Relaxed surfaces of Y2VSbO7 (Imma)

Miller indices refer to the conventional cell with roughly a = 7.2 Å, b = 7.3 Å, c = 10.2 Å. A slab's termination, or an adsorbate's site, needn't be the most stable one. Unless it was free, the lattice is the bulk crystal's, which may come from another functional.

A (010) slab (28 O, 4 Sb, 4 V and 8 Y atoms, net moment 8 μB), relaxed in r2SCAN+U with the first 12 atoms held:
44
Lattice="7.1649 0 0 0 10.2043 0 0 0 23.1297" pbc="T T F"
O 2.122 1.288 10.042
O 5.043 1.288 10.042
O 1.461 3.814 10.076
O 5.704 3.814 10.076
Y 0 0 10.313
Sb 3.582 0 10.313
Sb 0 5.102 10.313
Y 3.582 5.102 10.313
O 1.461 6.39 10.55
O 5.704 6.39 10.55
O 2.122 8.916 10.584
O 5.043 8.916 10.584
O 1.572 6.312 6.415
O 5.593 6.311 6.414
Sb 0 5.168 6.739
O 1.42 3.763 6.949
O 5.746 3.762 6.95
Y 3.582 4.907 6.863
V 1.696 2.592 8.547
V 5.468 2.593 8.547
O 3.582 3.39 8.467
O 7.163 5.899 8.522
O 3.582 6.302 8.462
Y 1.819 7.725 8.525
Y 5.347 7.724 8.525
O 3.583 9.262 8.485
O 0 1.767 8.55
O 0 8.826 8.604
O 3.582 3.725 12.031
O 3.582 0.814 12.097
Y 1.763 2.627 12.109
Y 5.401 2.628 12.106
O 3.583 6.845 12.07
V 1.887 7.674 12.082
V 5.279 7.676 12.082
O 7.163 1.198 12.163
O 0 4.177 12.156
O 0.001 8.47 12.167
O 2.167 8.857 13.672
O 4.998 8.858 13.67
Y -0.001 10 13.759
Sb 3.581 0.06 13.875
O 2.01 1.2 14.209
O 5.152 1.197 14.213

A (010) slab (28 O, 4 Sb, 4 V and 8 Y atoms, net moment 8 μB), relaxed in r2SCAN+U with the first 16 atoms held:
44
Lattice="7.1649 0 0 0 10.2043 0 0 0 23.1297" pbc="T T F"
O 1.572 6.312 6.416
O 5.593 6.311 6.415
Sb 0 5.168 6.74
Y 3.582 4.907 6.864
O 1.42 3.763 6.951
O 5.746 3.762 6.951
V 1.696 2.592 8.548
V 5.468 2.593 8.548
O 3.582 3.39 8.468
O 7.163 5.899 8.523
O 3.582 6.302 8.463
Y 1.819 7.725 8.526
Y 5.347 7.724 8.526
O 3.583 9.262 8.487
O 0 1.767 8.551
O 0 8.826 8.605
O 2.129 1.313 9.966
O 5.036 1.314 9.967
O 1.502 3.886 10.042
O 5.66 3.887 10.043
Y 0.001 0.115 10.105
Sb 3.583 10.196 10.189
Sb -0.001 5.103 10.448
Y 3.584 5.193 10.493
O 2.06 9.007 10.597
O 5.104 9.005 10.599
O 1.455 6.437 10.653
O 5.71 6.437 10.658
O 3.581 0.825 12.003
O 0 1.187 12.064
Y 1.78 2.59 12.075
Y 5.384 2.59 12.073
O 3.582 3.737 12.085
O 3.582 6.93 12.088
V 1.871 7.758 12.115
V 5.288 7.763 12.122
O 0 4.129 12.196
O 0 8.408 12.287
O 2.173 8.943 13.696
O 4.993 8.944 13.693
Y 0.003 10.052 13.709
Sb 3.581 0.145 13.815
O 2.012 1.304 14.112
O 5.148 1.304 14.114

A (010) slab (28 O, 4 Sb, 4 V and 8 Y atoms, net moment 8 μB), relaxed in r2SCAN+U with the first 16 atoms held:
44
Lattice="7.1649 0 0 0 10.2043 0 0 0 23.1297" pbc="T T F"
O 2.01 1.2 6.42
O 5.152 1.197 6.415
Sb 3.581 0.06 6.753
Y -0.001 10 6.87
O 2.167 8.857 6.957
O 4.998 8.858 6.959
O 3.582 0.814 8.532
O 7.163 1.198 8.466
Y 1.763 2.627 8.52
Y 5.401 2.628 8.523
O 0 4.177 8.473
V 1.887 7.674 8.547
V 5.279 7.676 8.546
O 0.001 8.47 8.461
O 3.582 3.725 8.597
O 3.583 6.845 8.559
O 1.455 6.409 9.976
O 5.71 6.409 9.975
O 2.079 8.985 10.034
O 5.085 8.985 10.034
Y 3.584 5.199 10.119
Sb 0 5.09 10.186
Sb 3.582 10.2 10.447
Y 0.002 0.094 10.499
O 1.516 3.891 10.59
O 5.647 3.893 10.588
O 2.126 1.327 10.665
O 5.038 1.329 10.661
O 7.163 5.917 12.004
O 0 1.828 12.094
V 1.708 2.657 12.12
V 5.453 2.655 12.115
O 3.582 6.288 12.068
Y 1.801 7.688 12.069
Y 5.363 7.688 12.071
O 0 8.836 12.084
O 3.583 9.224 12.193
O 3.583 3.324 12.267
O 1.412 3.836 13.694
O 5.752 3.836 13.696
Y 3.584 4.951 13.712
Sb 7.164 5.241 13.817
O 1.566 6.402 14.114
O 5.596 6.402 14.113
